Relaxed structures: I41/amd TiO2(112) on Fm-3m HgF2(100)

1 cell of TiO2(112) on 2 of HgF2(100), with [11-1] along [001]; the film is strained by +3.5% and +1.5% in the plane and −2.9% along its normal. The learned potential PET-MAD placed the film on the substrate, for up to three pairs of terminations. DFT then relaxed up to 6 Å on each side of the interface, with the rest of the substrate held and the rest of the film rigid, and the same atoms of each slab alone.

The interface (32 F, 16 Hg, 32 O and 16 Ti atoms), relaxed in r2SCAN+rVV10:
96
Lattice="3.9174 3.9174 0 -3.9174 3.9174 0 0 0 53.76" pbc="T T F"
F -1.977 4.427 6.94
F 1.94 4.427 6.94
Hg -1.966 2.237 8.066
Hg 1.951 2.237 8.066
F -0.007 1.932 9.49
F -1.965 3.822 9.538
F 1.953 3.822 9.538
F -0.007 5.849 9.49
Hg -0.002 3.913 10.891
Hg -0.002 7.831 10.891
F 0 1.959 12.273
F -1.959 3.917 12.273
F 1.959 3.917 12.273
F 0 5.876 12.273
Hg -1.959 1.959 13.658
Hg 1.959 1.959 13.658
F 0 1.959 15.043
F -1.959 3.917 15.043
F 1.959 3.917 15.043
F 0 5.876 15.043
Hg 0 0 16.428
Hg 0 3.917 16.428
F 0 1.959 17.813
F -1.959 3.917 17.813
F 1.959 3.917 17.813
F 0 5.876 17.813
Hg -1.959 1.959 19.198
Hg 1.959 1.959 19.198
F 0 1.959 20.583
F -1.959 3.917 20.583
F 1.959 3.917 20.583
F 0 5.876 20.583
Hg 0 0 21.968
Hg 0 3.917 21.968
F -1.976 3.937 23.304
F 0.02 5.851 23.305
F 0.003 2.002 23.373
F 1.998 3.916 23.376
Hg -1.971 2.002 24.712
Hg -1.912 5.856 24.714
F -0.006 1.822 26.112
F -1.852 3.935 26.065
F 1.832 3.902 26.11
F 0.028 5.979 26.064
Hg 0.062 0.187 27.481
Hg 0.196 3.971 27.479
F 1.466 2.138 28.671
F 2.149 5.372 28.672
O -1.031 3.915 29.139
O 0.009 6.794 29.14
Ti -2.203 2.692 30.059
Ti -1.214 5.62 30.057
O -2.484 4.344 31.022
O 0.438 5.336 31.02
O -1.048 1.835 31.327
O 1.845 2.857 31.325
Ti 0.616 1.608 32.304
Ti 1.618 4.52 32.301
O 0.351 3.324 33.229
O 3.337 4.251 33.226
O -2.109 4.793 33.659
O 0.883 5.714 33.653
Ti -3.302 3.486 34.569
Ti -0.417 4.524 34.575
O -1.605 3.226 35.498
O -0.662 6.211 35.51
O -0.153 0.778 35.896
O 0.79 3.759 35.905
Ti -0.402 2.469 36.834
Ti 2.483 3.507 36.84
O 1.295 2.209 37.764
O 2.238 5.194 37.775
O -1.17 3.679 38.162
O -0.227 6.659 38.17
Ti -2.451 2.49 39.105
Ti -1.419 5.369 39.099
O -2.697 4.177 40.04
O 0.278 5.11 40.029
O -1.244 1.725 40.436
O 1.73 2.662 40.427
Ti 0.449 1.473 41.371
Ti 1.481 4.352 41.365
O 0.194 3.189 42.288
O 3.205 4.093 42.282
O -2.233 4.658 42.685
O 0.753 5.587 42.683
Ti -0.608 4.456 43.618
Ti 0.55 7.213 43.612
O -1.696 3.151 44.611
O -0.753 6.127 44.61
O -0.148 0.678 44.857
O 0.689 3.759 44.864
Ti -0.393 2.154 45.813
Ti 2.169 3.509 45.815
O 1.211 2.309 46.787
O 2.329 5.111 46.791

The strained slab of I41/amd TiO2(112) alone (32 O and 16 Ti atoms), relaxed in r2SCAN+rVV10:
48
Lattice="3.9174 3.9174 0 -3.9174 3.9174 0 0 0 30.72" pbc="T T F"
O -1.233 3.826 6.529
O -0.079 6.592 6.533
Ti -2.397 2.831 7.5
Ti -1.071 5.423 7.499
O -2.654 4.281 8.489
O 0.383 5.159 8.482
O -1.116 1.813 8.694
O 1.828 2.783 8.693
Ti 0.562 1.679 9.71
Ti 1.694 4.463 9.708
O 0.348 3.307 10.643
O 3.323 4.245 10.64
O -2.108 4.808 11.047
O 0.901 5.712 11.039
Ti -3.277 3.507 11.962
Ti -0.392 4.546 11.968
O -1.58 3.248 12.891
O -0.637 6.232 12.903
O -0.128 0.8 13.289
O 0.816 3.78 13.298
Ti -0.377 2.49 14.227
Ti 2.508 3.529 14.233
O 1.32 2.231 15.157
O 2.263 5.215 15.168
O -1.145 3.7 15.555
O -0.201 6.681 15.563
Ti -2.426 2.511 16.499
Ti -1.394 5.391 16.492
O -2.671 4.198 17.433
O 0.303 5.131 17.422
O -1.218 1.746 17.829
O 1.755 2.683 17.82
Ti 0.474 1.494 18.764
Ti 1.507 4.374 18.758
O 0.22 3.211 19.681
O 3.23 4.114 19.675
O -2.208 4.68 20.078
O 0.778 5.608 20.076
Ti -0.583 4.477 21.011
Ti 0.576 7.234 21.006
O -1.67 3.172 22.004
O -0.728 6.149 22.003
O -0.122 0.7 22.25
O 0.715 3.78 22.257
Ti -0.368 2.176 23.206
Ti 2.195 3.531 23.208
O 1.236 2.331 24.18
O 2.355 5.132 24.184
